Relaxed structures from a DFT study of these cases, among others:
- the reaction Ga* + F* + HI(g) → GaI* + HF(g) at a top Ga atom (originally bonded to 3 F and 2 O) on fluorinated β-Ga2O3(010), with 11.6 F per nm²
- the reaction GaI* + 2 F* → Ga vacancy + GaF2I(g) at a top Ga atom (originally bonded to 3 F and 2 O) on fluorinated β-Ga2O3(010), with 11.6 F per nm²
- the reaction Ga* + 3 F* → Ga vacancy + GaF3(g) at a top Ga atom (originally bonded to 3 F and 2 O) on fluorinated β-Ga2O3(010), with 11.6 F per nm²
- the reaction Ga* + 3 F* + HI(g) → Ga vacancy + GaF2I(g) + HF(g) at a top Ga atom (originally bonded to 3 F and 2 O) on fluorinated β-Ga2O3(010), with 11.6 F per nm²
- the vacancy left by removing a top Ga atom (originally bonded to 3 F and 2 O) and 3 F on fluorinated β-Ga2O3(010), with 11.6 F per nm²
- gaseous GaF2I
- the reaction Ga* + F* + SiI4(g) → GaI* + SiFI3(g) at a top Ga atom (originally bonded to 3 F and 2 O) on fluorinated β-Ga2O3(010), with 11.6 F per nm²
- the reaction Ga* + 3 F* + SiI4(g) → Ga vacancy + GaF2I(g) + SiFI3(g) at a top Ga atom (originally bonded to 3 F and 2 O) on fluorinated β-Ga2O3(010), with 11.6 F per nm²

They can include metastable forms and reference structures, such as a clean host or a free molecule. Learned potentials proposed many of the starting structures, and made any amorphous part.

A slab (31 F, 48 Ga, 1 I and 56 O atoms), relaxed in r2SCAN+rVV10 with the first 48 atoms held:
136
Lattice="11.595 0 0 -2.9132 11.8541 0 0 0 30" pbc="T T F"
F 0.421 1.846 6.002
F 6.207 1.847 6.006
F 2.45 10.017 6.001
F 8.243 10.016 6
F 1.438 5.93 6.186
F 7.235 5.929 6.186
F 4.337 5.929 6.371
F 10.134 5.93 6.371
Ga 0.072 5.023 7.224
Ga 5.868 5.022 7.224
Ga 2.802 6.839 7.224
Ga 8.6 6.838 7.224
F 1.545 0.019 7.572
F 7.342 0.02 7.572
Ga 1.18 1.976 7.566
Ga 6.975 1.976 7.567
O 1.456 3.825 7.609
F 4.438 3.794 7.647
O 7.253 3.825 7.608
F 10.237 3.793 7.646
O 1.418 8.035 7.608
O 7.216 8.034 7.609
F -1.565 8.067 7.646
F 4.232 8.066 7.645
Ga 1.692 9.885 7.566
Ga 7.489 9.884 7.566
F 1.327 11.842 7.574
F 7.126 11.844 7.573
O 0.003 5.939 8.832
O 2.871 5.923 8.832
O 5.801 5.938 8.832
O 8.669 5.922 8.832
O 2.711 2.022 8.922
O 8.508 2.022 8.923
Ga 2.882 4.02 8.894
Ga 8.68 4.019 8.893
Ga -0.009 7.841 8.893
Ga 5.79 7.84 8.894
O 0.161 9.838 8.921
O 5.959 9.839 8.92
Ga 4.268 1.071 9.055
Ga 10.066 1.071 9.054
O 0.104 1.823 9.086
O 5.9 1.823 9.087
O 2.77 10.037 9.085
O 8.567 10.038 9.085
Ga -1.396 10.79 9.053
Ga 4.402 10.79 9.053
Ga 5.763 4.847 10.321
Ga -0.037 4.851 10.322
Ga 2.908 7.014 10.321
Ga 8.708 7.01 10.322
O 4.156 3.97 10.376
O 9.955 3.966 10.373
O -1.284 7.895 10.373
O 4.515 7.891 10.375
O 7.332 3.841 10.473
O 1.539 3.852 10.467
O 1.339 8.02 10.472
O 7.132 8.009 10.467
O 4.261 0.07 10.599
O 10.064 0.056 10.582
Ga 7.138 1.848 10.565
Ga 1.345 1.861 10.556
Ga 1.534 10.012 10.565
Ga 7.328 9.999 10.556
O -1.392 11.805 10.582
O 4.41 11.79 10.598
Ga 2.981 4.084 11.891
Ga 8.782 4.065 11.891
O 0.062 5.882 11.857
O 5.861 5.863 11.866
O 2.811 5.998 11.866
O 8.609 5.979 11.857
Ga -0.11 7.795 11.891
Ga 5.69 7.777 11.89
O 2.789 2.087 11.99
O 8.587 2.077 11.986
O 0.085 9.783 11.986
O 5.883 9.773 11.989
Ga 10.16 1.079 12.119
O 5.978 1.931 12.091
O 0.163 1.974 12.066
O 2.694 9.929 12.09
O 8.509 9.886 12.066
Ga -1.488 10.782 12.119
Ga 4.359 1.079 12.157
Ga 4.313 10.782 12.156
O 4.221 4.109 13.368
O 10.019 4.116 13.368
Ga 5.858 4.846 13.396
Ga 0.051 4.878 13.393
Ga 2.814 7.015 13.397
Ga 8.621 6.982 13.394
O -1.347 7.745 13.368
O 4.452 7.752 13.369
Ga 1.431 1.924 13.541
O 1.612 3.934 13.51
O 7.413 3.899 13.535
O 7.061 7.927 13.511
O 1.259 7.962 13.535
Ga 7.241 9.937 13.541
O 1.447 0.016 13.604
Ga 7.243 1.89 13.579
Ga 1.43 9.97 13.579
O 7.226 11.845 13.604
O 4.301 0.024 13.679
O 4.372 11.837 13.679
F 5.682 2.104 14.782
F -0.102 2.173 14.797
F 8.774 9.688 14.798
F 2.99 9.756 14.781
O 8.675 2.096 14.851
O 2.805 2.15 14.86
Ga 8.94 3.946 14.884
Ga 3.128 3.989 14.877
F 2.785 5.932 14.885
F 5.887 5.928 14.884
F 8.58 5.91 14.88
F 0.093 5.95 14.88
Ga -0.268 7.914 14.884
Ga 5.546 7.872 14.877
O 5.867 9.711 14.86
O -0.002 9.764 14.851
Ga 10.1 0.928 15.207
Ga -1.427 10.933 15.206
Ga 4.133 0.957 15.287
Ga 4.54 10.904 15.287
F 11.59 0.004 16.054
F 2.672 0.037 16.293
F 6.001 11.824 16.293
F 3.918 4.079 16.434
F 4.758 7.781 16.434
F 9.686 4.088 16.455
F -1.014 7.772 16.455
I 5.793 0.003 17.125

A slab (31 F, 48 Ga, 1 I and 56 O atoms), relaxed in r2SCAN+rVV10 with the first 48 atoms held:
136
Lattice="11.595 0 0 -2.9132 11.8541 0 0 0 30" pbc="T T F"
F 0.421 1.846 6.002
F 6.207 1.847 6.006
F 2.45 10.017 6.001
F 8.243 10.016 6
F 1.438 5.93 6.186
F 7.235 5.929 6.186
F 4.337 5.929 6.371
F 10.134 5.93 6.371
Ga 0.072 5.023 7.224
Ga 5.868 5.022 7.224
Ga 2.802 6.839 7.224
Ga 8.6 6.838 7.224
F 1.545 0.019 7.572
F 7.342 0.02 7.572
Ga 1.18 1.976 7.566
Ga 6.975 1.976 7.567
O 1.456 3.825 7.609
F 4.438 3.794 7.647
O 7.253 3.825 7.608
F 10.237 3.793 7.646
O 1.418 8.035 7.608
O 7.216 8.034 7.609
F -1.565 8.067 7.646
F 4.232 8.066 7.645
Ga 1.692 9.885 7.566
Ga 7.489 9.884 7.566
F 1.327 11.842 7.574
F 7.126 11.844 7.573
O 0.003 5.939 8.832
O 2.871 5.923 8.832
O 5.801 5.938 8.832
O 8.669 5.922 8.832
O 2.711 2.022 8.922
O 8.508 2.022 8.923
Ga 2.882 4.02 8.894
Ga 8.68 4.019 8.893
Ga -0.009 7.841 8.893
Ga 5.79 7.84 8.894
O 0.161 9.838 8.921
O 5.959 9.839 8.92
Ga 4.268 1.071 9.055
Ga 10.066 1.071 9.054
O 0.104 1.823 9.086
O 5.9 1.823 9.087
O 2.77 10.037 9.085
O 8.567 10.038 9.085
Ga -1.396 10.79 9.053
Ga 4.402 10.79 9.053
Ga 5.762 4.848 10.321
Ga -0.033 4.853 10.325
Ga 2.906 7.008 10.326
Ga 8.707 7.012 10.321
O 4.156 3.968 10.375
O 9.957 3.973 10.374
O -1.283 7.893 10.374
O 4.512 7.888 10.374
O 1.537 3.847 10.472
O 7.336 3.85 10.469
O 1.336 8.014 10.472
O 7.133 8.011 10.468
O 4.267 0.067 10.596
O 10.061 0.057 10.584
Ga 1.344 1.853 10.561
Ga 7.138 1.86 10.56
Ga 1.53 10.008 10.561
Ga 7.331 10 10.56
O -1.393 11.793 10.595
O 4.407 11.803 10.583
Ga 2.983 4.071 11.892
Ga 8.786 4.081 11.89
O 0.066 5.876 11.867
O 5.859 5.868 11.863
O 2.808 5.986 11.868
O 8.609 5.993 11.863
Ga -0.11 7.79 11.891
Ga 5.683 7.779 11.89
O 2.787 2.077 11.984
O 8.592 2.089 11.977
O 0.088 9.783 11.984
O 5.878 9.771 11.977
Ga 4.363 1.085 12.146
Ga 10.159 1.079 12.124
O 0.173 1.951 12.079
O 5.97 1.966 12.084
O 2.701 9.91 12.079
O 8.5 9.894 12.083
Ga -1.489 10.776 12.145
Ga 4.31 10.781 12.124
O 4.223 4.102 13.369
O 10.024 4.117 13.368
Ga 0.061 4.866 13.403
Ga 5.854 4.857 13.396
Ga 2.813 6.994 13.404
Ga 8.616 7.004 13.397
O 4.446 7.743 13.368
O -1.348 7.758 13.369
Ga 7.259 1.912 13.547
O 1.612 3.905 13.533
O 7.417 3.917 13.524
O 7.052 7.943 13.524
O 1.263 7.956 13.535
Ga 7.211 9.948 13.547
O 7.275 0.012 13.609
Ga 1.437 1.894 13.565
Ga 1.438 9.967 13.565
O 7.195 11.849 13.609
O 4.354 0.019 13.659
O -1.479 11.842 13.659
F -0.109 2.136 14.8
O 2.873 2.081 14.825
O 8.66 2.12 14.842
F 5.715 2.177 14.828
F 2.983 9.725 14.8
O 5.81 9.74 14.843
F 8.755 9.683 14.827
O 0.001 9.78 14.826
Ga 3.13 3.938 14.876
Ga 8.941 3.967 14.881
F 2.787 5.905 14.882
F 5.886 5.935 14.881
F 8.584 5.925 14.881
F 0.087 5.955 14.881
Ga -0.254 7.922 14.876
Ga 5.529 7.894 14.882
Ga 10.025 0.917 15.222
Ga 4.446 10.944 15.222
Ga 4.333 0.959 15.267
Ga -1.459 10.903 15.266
F 5.964 0.018 16.091
F 8.509 11.842 16.09
F 8.694 0.003 16.271
F 3.869 4.047 16.455
F 9.69 4.097 16.452
F -0.991 7.813 16.456
F 4.779 7.763 16.452
I 2.896 0.003 17.289

A molecule (2 F, 1 Ga and 1 I atoms), relaxed in r2SCAN+rVV10:
4
pbc="F F F"
Ga -0.054 0.083 -0.092
F 0.236 1.784 -0.106
F -1.057 -0.47 -1.383
I 0.875 -1.397 1.581

A molecule (4 F, 2 Ga and 2 I atoms), relaxed in r2SCAN+rVV10:
8
pbc="F F F"
Ga 1.298 -0.036 0.672
F 0.539 0.42 -1.019
F 2.03 -1.578 0.415
I 2.188 1.834 1.924
Ga -1.297 0.035 -0.672
F -2.019 1.58 -0.409
F -0.537 -0.429 1.016
I -2.202 -1.827 -1.926
